Relaxed structures from a DFT study of interstitial H in amorphous In-Ga-Zn oxide (In:Ga:Zn = 5:1:3)

They can include metastable forms and reference structures, such as a clean host or a free molecule. Learned potentials proposed many of the starting structures, and made any amorphous part.

A periodic cell (Ga8HIn40O96Zn24, charge +1), relaxed in HSE06:
169
Lattice="12.9606 0 0 0 12.9606 0 0 0 12.9606" pbc="T T T"
O 10.536 2.202 0.081
In 11.428 0.282 0.307
In 2.276 6.974 0.412
Zn 8.036 11.732 0.408
In 6.51 4.037 0.454
O 2.024 4.833 0.46
O 4.539 10.295 0.601
Zn 11.32 3.868 0.793
O 8.946 9.929 0.836
O 0.439 0.793 0.917
Ga 3.576 3.546 0.94
O 4.715 5.058 0.933
O 6.691 7.666 0.85
O 10.602 5.71 1.123
O 6.511 12.738 1.229
O 5.272 2.438 1.329
O 9.848 12.351 1.327
H 3.381 0.563 1.359
O 3.176 12.584 1.417
Zn 0.644 11.848 1.478
O 11.707 9.075 1.585
Zn 3.023 9.571 1.702
O 0.646 6.819 1.756
Ga 10.423 10.525 1.907
Zn 11.684 7.113 2.023
O 3.488 7.568 2.077
O 7.287 4.91 2.245
Zn 5.403 11.313 2.184
O 12.596 3.43 2.254
In 1.088 4.867 2.344
In 5.414 6.448 2.311
Zn 1.002 1.828 2.45
In 7.837 8.786 2.36
O 2.627 3.194 2.53
Zn 9.181 5.521 2.463
O 1.507 10.571 2.605
Zn 9.496 0.719 2.688
In 6.071 1.207 2.818
O 11.952 11.374 2.783
O 11.253 1.286 3.291
O 8.03 1.8 3.295
O 3.992 10.288 3.32
O 6.779 10.4 3.322
O 8.835 7.178 3.423
O 9.491 9.895 3.405
In 12.85 9.487 3.532
Zn 7.333 3.674 3.731
O 6.206 7.75 3.71
In 2.844 12.042 3.688
Ga 11.577 2.993 3.799
O 4.956 12.78 3.776
O 1.283 0.597 3.897
O 10.176 4.189 3.858
In 2.654 7.188 3.948
O 11.713 7.601 3.962
O 4.328 5.656 4.106
O 1.455 5.516 4.226
In 3.912 3.63 4.259
O 5.726 2.689 4.372
In 11.607 12.459 4.483
O 9.532 12.573 4.477
In 5.239 9.39 4.663
O 1.161 8.346 4.818
In 10.038 8.416 4.847
In 8.207 11.01 4.767
Zn 8.445 1.072 5.174
O 12.749 2.931 5.208
In 7.495 6.889 5.185
O 7.524 4.766 5.349
O 11.576 10.072 5.281
Ga 0.935 1.47 5.523
O 2.438 2.964 5.478
O 3.795 8.081 5.511
O 8.063 9.018 5.537
Zn 12.682 7.104 5.611
O 3.134 12.292 5.715
In 9.606 4.582 5.783
In 5.165 12.581 5.918
O 7.29 12.611 5.907
In 1.126 4.511 6.021
O 12.515 0.193 6.15
O 9.465 6.718 6.225
In 4.446 6.155 6.326
O 8.598 2.518 6.353
O 12.246 5.432 6.438
O 5.525 10.475 6.444
O 4.659 4.112 6.635
In 6.496 3.133 6.712
O 1.217 10.51 6.731
O 6.223 7.037 6.832
In 2.095 8.574 6.807
O 2.378 6.23 6.861
Ga 12.44 10.007 6.912
O 5.195 1.38 7.121
O 1.782 1.359 7.198
Zn 3.513 2.486 7.167
Zn 7.222 9.594 7.217
O 12.893 8.237 7.375
O 8.774 10.712 7.5
In 1.962 12.232 7.472
O 9.955 4.381 7.786
Zn 8.027 12.455 7.805
Zn 11.665 12.959 7.934
O 1.141 4.092 8.236
O 11.561 10.964 8.188
In 12.007 4.538 8.325
In 9.27 2.451 8.429
In 9.576 6.499 8.377
O 9.722 0.396 8.528
O 3.127 8.95 8.536
O 3.7 12.054 8.566
O 7.183 2.917 8.717
O 10.388 8.373 8.73
Ga 9.98 10.147 8.726
In 4.709 10.283 8.662
O 11.859 2.527 8.893
In 2.35 5.743 8.905
O 6.424 9.167 8.895
In 6.268 7.136 8.957
O 6.524 12.312 9.008
O 0.475 12.904 8.982
In 1.106 2.028 9.074
O 4.423 6.213 9.14
In 4.907 0.661 9.192
O 3.412 2.154 9.271
O 7.863 5.883 9.31
O 11.258 5.999 9.626
In 12.343 7.987 9.554
O 1.269 7.173 9.881
In 7.423 4.058 10.447
Zn 9.8 12.562 10.419
O 9.419 2.931 10.492
O 0.445 9.794 10.5
O 9.803 10.632 10.474
In 2.393 8.818 10.568
In 0.164 11.847 10.747
Zn 3.819 3.187 10.842
O 2.728 4.854 10.767
O 4.104 10.079 10.836
Zn 6.863 11.893 10.842
In 11.486 2.561 10.987
Ga 4.447 5.937 11.014
O 11.496 0.357 11.142
O 0.705 2.469 11.098
O 5.407 4.362 11.22
O 6.118 7.219 11.168
O 5.131 0.046 11.339
O 1.961 12.483 11.584
O 12.003 7.749 11.666
O 8.396 12.883 11.731
Zn 1.092 4.318 11.753
O 9.133 7.579 11.82
Zn 8.916 9.524 11.79
In 10.729 6.193 11.857
O 3.645 7.386 11.855
O 7.054 10.303 11.902
O 12.007 4.46 11.962
Zn 8.826 1.794 12.076
O 7.076 2.49 12.158
In 5.427 8.988 12.16
In 3.716 11.702 12.216
O 7.973 5.083 12.286
Ga 7.551 6.852 12.299
Zn 1.675 1.26 12.352
O 3.247 2.375 12.535
In 12.76 9.298 12.696
Zn 5.837 1.114 12.789
O 12.466 11.358 12.829
O 1.838 9.008 12.92

A periodic cell (Ga8HIn40O96Zn24, charge +1), relaxed in r2SCAN:
169
Lattice="12.9606 0 0 0 12.9606 0 0 0 12.9606" pbc="T T T"
O 10.537 2.183 0.124
In 11.477 0.261 0.432
In 2.266 6.963 0.379
Zn 8.008 11.723 0.409
In 6.52 4.04 0.458
O 2.021 4.804 0.455
O 4.553 10.3 0.624
Zn 11.313 3.853 0.805
O 6.678 7.664 0.833
O 8.922 9.916 0.837
O 0.494 0.855 0.884
Ga 3.575 3.54 0.939
O 4.704 5.065 0.898
Zn 1.101 11.888 1.021
O 10.598 5.693 1.124
O 6.483 12.735 1.221
H 3.325 0.581 1.341
O 5.274 2.452 1.349
O 9.803 12.341 1.323
O 3.165 12.59 1.425
O 11.664 9.042 1.573
O 0.639 6.834 1.732
Zn 3.027 9.556 1.697
Ga 10.397 10.517 1.918
Zn 11.667 7.094 2.026
O 3.489 7.569 2.047
Zn 5.387 11.311 2.211
O 12.6 3.423 2.253
In 1.086 4.873 2.35
O 7.275 4.921 2.26
In 5.403 6.437 2.306
In 7.818 8.782 2.377
Zn 0.997 1.815 2.467
O 2.627 3.19 2.54
Zn 9.18 5.513 2.462
O 1.502 10.627 2.466
Zn 9.479 0.7 2.685
In 6.08 1.2 2.829
O 11.891 11.342 2.789
O 11.27 1.261 3.22
O 8.045 1.807 3.297
O 3.958 10.262 3.343
O 8.84 7.158 3.43
O 9.457 9.879 3.415
O 6.758 10.422 3.353
In 12.851 9.527 3.461
Zn 7.375 3.669 3.737
O 6.202 7.751 3.7
In 2.788 12.014 3.702
Ga 11.559 2.969 3.774
O 10.157 4.171 3.831
O 4.918 12.776 3.762
O 1.249 0.589 3.923
In 2.64 7.218 3.927
O 11.72 7.597 3.942
O 4.294 5.658 4.095
O 1.369 5.582 4.239
In 3.928 3.613 4.271
O 5.758 2.68 4.401
In 11.634 12.448 4.475
O 9.542 12.586 4.483
In 5.248 9.392 4.688
O 1.159 8.411 4.783
In 8.223 11.012 4.802
In 10.051 8.415 4.864
Zn 8.482 1.079 5.189
O 12.704 2.926 5.215
In 7.496 6.87 5.181
O 11.547 10.068 5.299
O 7.549 4.745 5.364
Ga 0.912 1.475 5.539
O 2.406 2.973 5.468
O 3.789 8.081 5.517
O 8.037 9.002 5.543
Zn 12.697 7.102 5.569
O 3.131 12.262 5.736
In 9.675 4.595 5.787
In 5.166 12.584 5.9
O 7.293 12.639 5.915
In 1.086 4.521 6.014
O 12.498 0.202 6.175
O 9.467 6.725 6.229
In 4.427 6.157 6.335
O 8.644 2.516 6.361
O 12.178 5.435 6.42
O 5.539 10.486 6.478
O 4.647 4.104 6.615
In 6.515 3.131 6.695
O 1.195 10.52 6.73
O 6.217 7.043 6.829
In 2.091 8.589 6.809
O 2.347 6.234 6.857
Ga 12.421 9.996 6.918
O 5.179 1.388 7.103
O 1.788 1.354 7.197
Zn 3.5 2.496 7.156
Zn 7.247 9.566 7.229
O 12.895 8.217 7.362
O 8.795 10.723 7.459
In 1.967 12.222 7.503
O 9.93 4.385 7.817
Zn 8.032 12.456 7.804
Zn 11.661 -0.001 7.95
O 1.118 4.094 8.229
O 11.579 10.967 8.224
In 11.983 4.535 8.34
In 9.289 2.427 8.439
In 9.559 6.509 8.386
O 3.155 8.973 8.532
O 9.723 0.36 8.556
O 7.16 2.839 8.727
O 10.382 8.386 8.72
Ga 9.976 10.164 8.727
In 4.753 10.324 8.664
O 3.673 12.082 8.661
O 11.833 2.499 8.892
In 2.347 5.734 8.908
O 6.472 9.174 8.917
In 6.27 7.137 8.955
O 6.506 12.26 8.979
O 0.487 12.909 9.02
In 1.103 2.04 9.061
O 4.423 6.192 9.129
In 4.945 0.706 9.171
O 3.406 2.18 9.261
O 7.848 5.846 9.307
O 11.246 6.005 9.642
In 12.342 7.988 9.557
O 1.275 7.169 9.893
In 7.439 4.024 10.448
O 9.416 2.909 10.515
O 0.434 9.783 10.484
O 9.799 10.634 10.485
Zn 9.803 12.566 10.46
In 2.402 8.831 10.562
Zn 3.837 3.186 10.837
O 2.731 4.846 10.782
O 4.144 10.071 10.835
In 0.108 11.828 10.756
Zn 6.878 11.883 10.818
In 11.487 2.529 11.015
Ga 4.463 5.929 11.015
O 0.723 2.478 11.085
O 11.487 0.351 11.203
O 5.421 4.347 11.223
O 6.126 7.19 11.16
O 5.155 0.078 11.315
Zn 1.074 4.34 11.745
O 12.016 7.716 11.676
O 8.367 12.879 11.731
O 3.663 7.388 11.847
O 9.13 7.594 11.795
Zn 8.911 9.531 11.798
O 1.882 12.365 11.85
In 10.709 6.171 11.86
O 7.047 10.311 11.904
O 12.016 4.441 11.97
Zn 8.841 1.769 12.127
O 7.09 2.478 12.171
In 5.438 8.957 12.191
In 3.793 11.695 12.178
Zn 1.696 1.302 12.31
O 8.018 5.076 12.293
Ga 7.564 6.842 12.292
O 3.3 2.341 12.526
In 12.746 9.278 12.717
Zn 5.821 1.131 12.796
O 12.459 11.345 12.832
O 1.849 9.02 12.888

A periodic cell (Ga8HIn40O96Zn24, charge +1), relaxed in HSE06:
169
Lattice="12.9606 0 0 0 12.9606 0 0 0 12.9606" pbc="T T T"
O 10.553 2.178 0.097
In 11.474 0.254 0.375
In 2.276 6.966 0.401
Zn 8.028 11.735 0.414
In 6.514 4.037 0.457
O 2.03 4.819 0.451
O 4.54 10.3 0.603
Zn 11.32 3.853 0.796
O 6.685 7.665 0.846
O 8.927 9.933 0.847
O 0.472 0.848 0.883
Ga 3.578 3.542 0.934
O 4.715 5.058 0.926
O 10.601 5.696 1.124
Zn 1.073 11.89 1.073
O 6.489 12.734 1.225
O 5.273 2.443 1.33
O 9.84 12.352 1.329
H 3.294 0.565 1.357
O 3.134 12.581 1.45
O 11.68 9.058 1.573
O 0.641 6.807 1.73
Zn 3.025 9.561 1.705
Ga 10.408 10.522 1.928
Zn 11.681 7.103 2.028
O 3.485 7.565 2.069
O 7.281 4.91 2.25
Zn 5.389 11.311 2.203
O 12.594 3.434 2.267
In 1.093 4.862 2.337
In 5.409 6.441 2.313
In 7.824 8.78 2.371
Zn 0.97 1.811 2.469
O 2.627 3.193 2.527
Zn 9.18 5.518 2.467
O 1.496 10.618 2.501
Zn 9.489 0.718 2.691
In 6.059 1.204 2.817
O 11.889 11.333 2.833
O 11.256 1.29 3.276
O 8.018 1.797 3.296
O 3.966 10.277 3.337
O 6.759 10.399 3.338
O 8.827 7.167 3.433
O 9.456 9.875 3.411
In 12.844 9.528 3.489
Zn 7.325 3.671 3.734
O 6.197 7.746 3.71
In 2.798 12.021 3.706
Ga 11.568 2.997 3.803
O 4.934 12.775 3.766
O 1.275 0.606 3.927
O 10.161 4.184 3.864
In 2.642 7.202 3.939
O 11.712 7.605 3.95
O 4.311 5.653 4.103
O 1.43 5.539 4.219
In 3.902 3.623 4.253
O 5.716 2.684 4.371
In 11.606 12.469 4.481
O 9.524 12.58 4.479
In 5.234 9.387 4.672
O 1.158 8.391 4.783
In 8.21 11.005 4.771
In 10.042 8.415 4.857
Zn 8.436 1.072 5.176
O 12.731 2.941 5.221
In 7.493 6.887 5.188
O 11.54 10.031 5.317
O 7.516 4.759 5.355
Ga 0.914 1.479 5.539
O 2.427 2.98 5.485
O 3.784 8.08 5.509
O 8.051 9.014 5.545
Zn 12.682 7.121 5.591
O 3.14 12.264 5.729
In 9.599 4.58 5.789
In 5.168 12.577 5.897
O 7.288 12.604 5.91
In 1.115 4.53 6.015
O 12.489 0.206 6.162
O 9.459 6.713 6.232
In 4.438 6.151 6.317
O 8.592 2.511 6.362
O 12.242 5.451 6.443
O 5.518 10.475 6.456
O 4.66 4.112 6.643
In 6.497 3.136 6.719
O 1.199 10.523 6.725
O 6.214 7.029 6.828
In 2.086 8.588 6.795
O 2.374 6.233 6.856
Ga 12.427 10 6.924
O 5.19 1.375 7.106
O 1.783 1.348 7.195
Zn 3.511 2.491 7.16
Zn 7.229 9.594 7.224
O 12.91 8.232 7.377
O 8.784 10.709 7.507
In 1.972 12.224 7.487
O 9.955 4.372 7.79
Zn 8.041 12.453 7.805
Zn 11.669 12.956 7.949
O 1.139 4.096 8.23
O 11.575 10.966 8.221
In 12.004 4.535 8.323
In 9.271 2.443 8.437
In 9.581 6.499 8.381
O 9.728 0.39 8.547
O 3.114 8.958 8.53
In 4.709 10.276 8.645
O 3.68 12.048 8.629
O 7.178 2.9 8.727
O 10.399 8.373 8.729
Ga 9.986 10.147 8.741
O 11.863 2.52 8.898
In 2.355 5.745 8.9
O 6.424 9.16 8.893
In 6.273 7.128 8.952
O 6.527 12.304 8.996
O 0.505 12.903 9.016
In 1.105 2.042 9.055
O 4.423 6.216 9.141
In 4.925 0.666 9.167
O 3.417 2.149 9.264
O 7.866 5.873 9.307
O 11.258 5.995 9.629
In 12.35 7.98 9.556
O 1.272 7.159 9.894
Zn 9.812 12.56 10.447
O 9.426 2.919 10.501
In 7.435 4.048 10.453
O 0.447 9.785 10.491
O 9.799 10.629 10.488
In 2.39 8.809 10.569
Zn 3.834 3.191 10.826
O 2.735 4.85 10.761
O 4.121 10.052 10.826
In 0.145 11.827 10.752
Zn 6.884 11.883 10.824
In 11.493 2.537 11.001
Ga 4.456 5.934 11.012
O 0.722 2.476 11.077
O 11.506 0.346 11.177
O 5.418 4.358 11.216
O 6.128 7.208 11.164
O 5.14 0.061 11.321
Zn 1.088 4.333 11.74
O 12.008 7.739 11.665
O 8.386 12.88 11.734
O 9.138 7.577 11.827
Zn 8.912 9.522 11.807
O 1.9 12.377 11.83
In 10.733 6.185 11.864
O 3.657 7.38 11.859
O 7.045 10.3 11.898
O 12.011 4.447 11.962
Zn 8.842 1.783 12.1
O 7.091 2.488 12.17
In 5.435 8.965 12.175
In 3.782 11.677 12.158
Zn 1.691 1.301 12.313
O 7.983 5.079 12.29
Ga 7.558 6.846 12.299
O 3.282 2.362 12.521
In 12.75 9.283 12.715
Zn 5.838 1.121 12.787
O 12.481 11.346 12.825
O 1.837 9 12.899

A periodic cell (Ga8HIn40O96Zn24, charge +1), relaxed in r2SCAN:
169
Lattice="12.9606 0 0 0 12.9606 0 0 0 12.9606" pbc="T T T"
O 10.478 2.229 0.102
O 2.074 4.769 0.432
In 2.249 6.947 0.396
In 11.552 0.407 0.534
In 6.584 4.05 0.452
O 4.599 10.323 0.641
Zn 8.098 11.952 0.572
Zn 11.218 3.929 0.741
O 4.762 5.095 0.843
O 6.666 7.715 0.798
O 8.806 10.06 0.785
O 0.539 0.965 0.894
Ga 3.654 3.556 0.892
O 10.52 5.775 1.052
O 6.445 12.759 1.218
Zn 0.997 11.832 1.296
O 5.336 2.513 1.37
O 9.886 12.379 1.36
O 11.609 9.039 1.525
O 2.838 12.61 1.612
Zn 3.04 9.53 1.723
O 0.666 6.767 1.763
Ga 10.42 10.539 1.898
Zn 11.696 7.06 1.97
O 3.515 7.543 2.035
O 12.426 3.649 2.179
Zn 1.833 1.352 2.307
In 1.121 4.748 2.312
O 7.294 4.928 2.263
In 5.438 6.43 2.302
Zn 5.419 11.32 2.265
In 7.804 8.814 2.374
O 2.743 3.117 2.496
Zn 9.211 5.505 2.482
O 1.482 10.398 2.61
Zn 9.455 0.735 2.721
In 6.026 1.213 2.85
O 11.952 11.316 2.783
O 11.267 1.293 3.075
O 8.002 1.784 3.324
O 4.028 10.208 3.334
O 8.82 7.162 3.411
O 9.473 9.867 3.363
O 6.803 10.451 3.396
In 12.809 9.428 3.515
Ga 11.598 2.992 3.668
Zn 7.356 3.665 3.738
O 6.228 7.777 3.678
In 2.799 11.896 3.731
O 10.101 4.123 3.817
O 4.944 12.741 3.787
In 2.667 7.181 3.919
O 11.716 7.511 3.906
O 1.196 0.472 3.954
O 4.422 5.684 4.113
O 1.656 5.378 4.172
In 3.912 3.679 4.29
O 5.733 2.691 4.419
In 11.757 12.586 4.353
O 9.622 12.596 4.495
In 5.286 9.378 4.723
O 1.133 8.255 4.837
In 10.041 8.357 4.82
In 8.308 11.011 4.824
O 12.705 2.926 5.144
Zn 8.501 1.052 5.208
In 7.488 6.856 5.168
O 11.514 9.914 5.291
O 7.52 4.739 5.375
Ga 0.92 1.485 5.506
O 2.414 2.913 5.45
O 3.795 8.079 5.517
O 8.06 9.001 5.546
Zn 12.636 7.103 5.63
In 9.648 4.538 5.772
O 3.163 12.175 5.751
In 5.186 12.56 5.917
O 7.322 12.613 5.938
In 1.093 4.499 5.979
O 12.473 0.227 6.157
O 9.467 6.688 6.2
O 8.646 2.508 6.355
O 12.197 5.41 6.401
In 4.432 6.167 6.368
O 5.547 10.459 6.525
O 4.621 4.106 6.622
In 6.492 3.112 6.682
O 1.157 10.497 6.657
O 2.338 6.225 6.847
O 6.222 7.097 6.827
In 2.08 8.57 6.797
Ga 12.39 9.963 6.901
O 5.175 1.364 7.114
Zn 3.49 2.462 7.142
O 1.773 1.327 7.185
Zn 7.239 9.551 7.233
O 12.88 8.206 7.406
O 8.755 10.716 7.516
In 1.921 12.195 7.471
O 9.941 4.38 7.803
Zn 8.001 12.453 7.851
Zn 11.631 12.941 7.915
O 1.116 4.074 8.204
O 11.551 10.956 8.175
In 11.99 4.527 8.333
In 9.297 2.422 8.432
In 9.567 6.502 8.35
O 3.123 8.98 8.529
O 9.707 0.348 8.589
O 3.63 12.061 8.631
O 7.171 2.849 8.697
O 10.35 8.385 8.741
Ga 9.976 10.166 8.742
In 4.717 10.322 8.68
O 11.818 2.5 8.896
In 2.311 5.74 8.894
In 6.268 7.111 8.95
O 6.462 9.169 8.96
O 6.47 12.248 9.027
O 0.429 12.895 8.989
In 1.088 2.009 9.058
O 4.398 6.216 9.094
In 4.879 0.664 9.189
O 3.389 2.166 9.236
O 7.86 5.853 9.295
O 11.249 6.018 9.617
In 12.327 8.008 9.566
O 1.261 7.178 9.909
In 7.43 4.021 10.419
H 6.912 9.689 10.436
O 9.402 2.902 10.505
O 0.417 9.83 10.511
O 9.864 10.648 10.508
Zn 9.853 12.576 10.496
In 2.365 8.855 10.56
Zn 3.84 3.197 10.778
O 2.724 4.85 10.756
In 0.149 11.898 10.805
O 4.095 10.079 10.88
Zn 6.845 12.016 10.914
In 11.488 2.542 11.018
Ga 4.443 5.917 10.986
O 0.737 2.488 11.081
O 6.097 7.174 11.145
O 5.419 4.35 11.153
O 11.498 0.375 11.272
O 5.134 0.03 11.368
O 7.002 10.035 11.378
O 1.992 12.53 11.583
Zn 1.068 4.338 11.738
O 11.992 7.765 11.675
In 10.695 6.204 11.821
O 3.639 7.367 11.847
O 9.116 7.627 11.781
Zn 9.021 9.556 11.835
O 8.379 12.844 11.771
O 12.007 4.473 11.924
Zn 8.808 1.784 12.109
O 7.048 2.467 12.135
In 5.291 8.866 12.231
Zn 1.754 1.332 12.344
O 8.02 5.099 12.255
Ga 7.554 6.866 12.265
In 3.698 11.714 12.293
O 3.425 2.334 12.484
In 12.76 9.325 12.713
Zn 5.641 1.226 12.8
O 1.862 9.016 12.901
O 12.566 11.409 12.904

A periodic cell (Ga8HIn40O96Zn24, charge +1), relaxed in HSE06:
169
Lattice="12.9606 0 0 0 12.9606 0 0 0 12.9606" pbc="T T T"
O 10.508 2.213 0.073
O 2.075 4.777 0.436
In 2.267 6.941 0.414
In 11.557 0.376 0.469
In 6.568 4.046 0.453
O 4.567 10.341 0.581
Zn 8.119 11.957 0.571
Zn 11.248 3.916 0.741
O 6.665 7.718 0.795
O 8.809 10.065 0.791
O 0.508 0.974 0.902
Ga 3.649 3.543 0.905
O 4.76 5.082 0.874
O 10.531 5.771 1.05
O 6.455 12.761 1.216
Zn 1.055 11.859 1.257
O 5.331 2.502 1.361
O 9.914 12.389 1.359
O 11.616 9.056 1.514
Zn 3.026 9.549 1.712
O 0.676 6.759 1.755
O 2.798 12.69 1.761
Ga 10.425 10.541 1.91
Zn 11.709 7.072 1.971
O 3.513 7.551 2.049
O 12.421 3.679 2.216
Zn 5.397 11.337 2.247
In 1.124 4.756 2.311
O 7.291 4.926 2.252
In 5.431 6.423 2.314
Zn 1.763 1.37 2.371
In 7.803 8.805 2.365
O 2.726 3.134 2.505
Zn 9.209 5.514 2.483
O 1.463 10.4 2.599
Zn 9.468 0.757 2.718
In 6.013 1.219 2.843
O 11.918 11.303 2.849
O 11.241 1.35 3.145
O 7.982 1.784 3.317
O 4.019 10.236 3.315
O 8.803 7.168 3.416
O 9.463 9.852 3.353
O 6.791 10.426 3.36
In 12.797 9.448 3.53
Ga 11.594 3.042 3.713
Zn 7.319 3.671 3.732
O 6.217 7.766 3.681
In 2.778 11.91 3.753
O 4.984 12.737 3.797
O 10.095 4.158 3.853
In 2.65 7.183 3.914
O 11.707 7.531 3.902
O 1.134 0.484 4.019
O 4.403 5.674 4.111
O 1.647 5.391 4.167
In 3.89 3.676 4.288
O 5.7 2.7 4.397
In 11.75 12.641 4.353
O 9.605 12.591 4.475
In 5.264 9.379 4.685
O 1.131 8.268 4.829
In 10.03 8.357 4.817
In 8.29 11.009 4.763
Zn 8.474 1.045 5.19
O 12.701 2.97 5.184
In 7.483 6.876 5.175
O 11.511 9.854 5.33
O 7.486 4.755 5.368
O 2.409 2.934 5.472
O 3.783 8.083 5.492
O 8.063 9.019 5.535
Ga 0.873 1.508 5.55
Zn 12.625 7.133 5.632
In 9.575 4.535 5.782
O 3.182 12.178 5.754
In 5.204 12.554 5.899
O 7.332 12.573 5.926
In 1.111 4.527 5.986
O 12.415 0.267 6.175
O 9.449 6.684 6.213
In 4.433 6.166 6.326
O 8.59 2.501 6.357
O 12.252 5.451 6.442
O 5.527 10.445 6.493
O 4.628 4.115 6.633
In 6.473 3.122 6.69
O 1.159 10.517 6.662
O 2.366 6.227 6.847
O 6.208 7.078 6.82
In 2.068 8.575 6.774
Ga 12.398 9.971 6.921
O 5.18 1.355 7.092
Zn 3.49 2.466 7.143
O 1.768 1.321 7.194
Zn 7.235 9.576 7.221
O 12.906 8.225 7.426
In 1.948 12.199 7.473
O 8.759 10.689 7.571
O 9.962 4.359 7.781
Zn 8.041 12.444 7.831
Zn 11.642 12.938 7.939
O 1.137 4.077 8.21
O 11.556 10.954 8.198
In 12.008 4.522 8.321
In 9.265 2.433 8.43
In 9.588 6.488 8.355
O 3.083 8.96 8.51
O 9.715 0.379 8.588
In 4.683 10.261 8.618
O 3.645 12.024 8.649
O 7.169 2.895 8.697
O 10.375 8.364 8.754
Ga 9.993 10.14 8.766
O 11.861 2.516 8.913
In 2.329 5.738 8.884
In 6.269 7.1 8.939
O 6.428 9.154 8.931
O 6.511 12.3 9.009
O 0.475 12.885 9.008
In 4.897 0.646 9.148
In 1.097 2.014 9.063
O 4.401 6.232 9.112
O 3.414 2.135 9.236
O 7.871 5.868 9.287
O 11.259 5.997 9.613
In 12.341 7.986 9.563
O 1.262 7.149 9.91
In 7.427 4.037 10.426
H 6.889 9.684 10.431
O 9.411 2.91 10.489
O 0.442 9.822 10.515
O 9.859 10.638 10.521
Zn 9.865 12.565 10.487
In 2.356 8.81 10.553
O 2.733 4.844 10.74
Zn 3.841 3.188 10.779
O 4.104 10.001 10.823
In 0.179 11.879 10.802
Zn 6.885 12.018 10.875
In 11.499 2.542 11.008
Ga 4.444 5.908 10.984
O 0.749 2.468 11.085
O 6.108 7.177 11.14
O 11.524 0.361 11.24
O 5.421 4.349 11.154
O 5.157 0.032 11.335
O 6.986 10.031 11.363
Zn 1.087 4.321 11.736
O 11.997 7.78 11.664
O 1.986 12.475 11.696
In 10.729 6.211 11.832
O 9.129 7.604 11.806
Zn 9.017 9.538 11.845
O 8.396 12.848 11.77
O 12.011 4.468 11.921
O 3.653 7.347 11.866
Zn 8.817 1.798 12.088
O 7.057 2.474 12.146
In 3.758 11.65 12.114
In 5.294 8.839 12.231
O 7.988 5.092 12.256
Ga 7.555 6.858 12.262
Zn 1.759 1.323 12.375
O 3.411 2.344 12.489
In 12.773 9.322 12.716
Zn 5.677 1.203 12.8
O 1.859 8.982 12.884
O 12.581 11.401 12.899
